Relaxed surfaces of AgInC2O6 (P63/m)

Miller indices refer to the conventional cell with roughly a = 4.9 Å, c = 11.3 Å. A slab's termination, or an adsorbate's site, needn't be the most stable one. Unless it was free, the lattice is the bulk crystal's, which may come from another functional.

A (0001) slab (4 Ag, 8 C, 4 In and 24 O atoms), relaxed in r2SCAN+rVV10:
40
Lattice="4.8839 0 0 0 8.4591 0 0 0 25.6858" pbc="T T F"
Ag 4.844 5.618 7.683
O 0.85 3.794 8.604
O 2.813 5.901 8.612
O 3.685 2.909 8.726
C 0.067 2.76 8.768
C 2.367 7.111 8.789
O 1.088 7.272 8.756
O 0.624 1.634 8.913
O 3.128 8.104 8.92
In 2.479 4.163 9.941
In 4.849 0.049 10.109
O 4.267 4.521 11.08
C 0.056 5.614 11.13
O 1.341 5.577 11.118
O 4.331 6.742 11.232
C 2.402 1.44 11.324
O 1.854 2.6 11.282
O 1.673 0.384 11.397
O 3.683 1.339 11.362
Ag 2.444 7.054 12.816
Ag 0.002 2.825 12.869
O 4.115 4.614 14.289
O 1.241 5.569 14.324
C 4.844 5.669 14.362
O 4.296 6.83 14.404
O 1.89 2.512 14.454
O 1.825 0.292 14.606
O 3.783 1.347 14.568
C 2.498 1.384 14.556
In 2.407 4.279 15.577
In 0.037 8.393 15.745
O 0.686 3.874 16.766
O 3.066 5.864 16.773
C 4.809 2.882 16.897
O 3.53 3.043 16.93
C 2.509 6.989 16.918
O 1.244 7.138 16.96
O 0.371 1.672 17.074
O 3.292 8.023 17.082
Ag 2.402 1.389 18.002

A (0001) slab (2 Ag, 4 C, 2 In and 12 O atoms), relaxed in r2SCAN+rVV10 with the first 6 atoms held:
20
Lattice="4.8839 0 0 -2.4419 4.2296 0 0 0 24.0908" pbc="T T F"
Ag 2.442 1.41 11.248
O 0.579 1.673 12.843
O -1.283 2.892 12.843
O 0.704 3.895 12.843
C 0 2.82 12.863
In 0 0 14.069
O 1.831 0.286 7.45
O 3.721 1.443 7.45
O 1.774 2.501 7.45
C 2.442 1.41 7.451
In 0 0 8.446
C 0 2.82 9.838
O 0.487 1.631 9.878
O -1.273 2.993 9.878
O 0.786 3.836 9.878
O 1.666 0.388 15.41
O 3.715 1.249 15.41
C 2.442 1.41 15.376
O 1.945 2.593 15.41
Ag 0 2.82 16.712

A (10-12) slab (8 Ag, 16 C, 8 In and 48 O atoms), relaxed in r2SCAN+rVV10:
80
Lattice="4.8839 0 0 0 14.1042 0 0 0 30.1166" pbc="T T F"
O 1.148 2.508 8.522
C 4.81 2.373 8.848
O 1.977 11.834 8.929
O 4.254 1.208 8.993
O 4.045 3.393 9.105
Ag 0.008 13.011 9.329
O 3.247 7.848 9.492
O 3.815 10.779 9.554
C 2.5 10.92 9.575
In 2.546 2.062 10.041
In 0.002 9.072 10.143
O 1.197 7.272 10.17
C 2.491 7.229 10.308
O 1.84 10.087 10.354
Ag 0.034 5.118 10.475
O 1.82 0.167 10.68
O 2.991 6.496 11.249
O 0.949 2.891 11.274
O 3.702 13.434 11.54
C 2.421 13.507 11.515
O 3.755 2.28 11.831
C 0.141 2.188 11.986
O 4.249 9.029 12.147
O 1.717 12.773 12.31
Ag 2.391 10.496 12.786
O 0.614 1.442 12.92
O 0.665 5.365 12.894
O 1.255 8.27 13.031
C 4.857 8.296 13.019
In 4.88 13.544 13.349
In 2.425 6.484 13.357
O 3.583 4.721 13.702
C 4.868 4.712 13.769
Ag 2.493 2.543 13.926
O 4.167 7.647 13.878
O 4.306 11.564 13.949
O 3.14 0.191 14.368
O 0.577 4.013 14.665
C 0.004 10.908 14.892
O 1.287 10.856 14.939
C 2.438 13.647 15.225
O 1.155 13.699 15.178
O 1.865 6.438 15.451
O 4.186 10.26 15.749
O 3.159 2.804 16.239
Ag 4.833 7.908 16.191
O 3.019 12.991 16.167
C 2.458 5.739 16.347
O 3.743 5.731 16.415
In 0.016 3.967 16.759
In 2.445 11.012 16.767
O 1.187 2.182 17.086
C 2.469 2.155 17.098
O 1.777 5.086 17.222
O 1.828 9.01 17.197
Ag 0.051 14.059 17.33
O 0.725 11.782 17.807
O 3.077 1.423 17.969
C 2.3 8.263 18.131
O 3.571 8.171 18.285
C 0.021 11.048 18.602
O 3.624 11.122 18.577
O 1.493 7.56 18.843
O 4.335 3.955 18.867
O 0.622 10.284 19.436
Ag 2.408 5.333 19.642
O 0.602 0.364 19.763
C 4.835 3.222 19.808
O 1.245 3.179 19.946
In 2.439 1.379 19.974
In 4.78 8.389 20.076
C 4.825 13.635 20.542
O 4.079 2.603 20.625
O 3.511 13.776 20.563
Ag 2.434 11.545 20.788
O 3.281 7.058 21.011
O 3.072 9.244 21.123
O 0.465 12.721 21.188
C 2.516 8.078 21.269
O 1.294 7.944 21.595
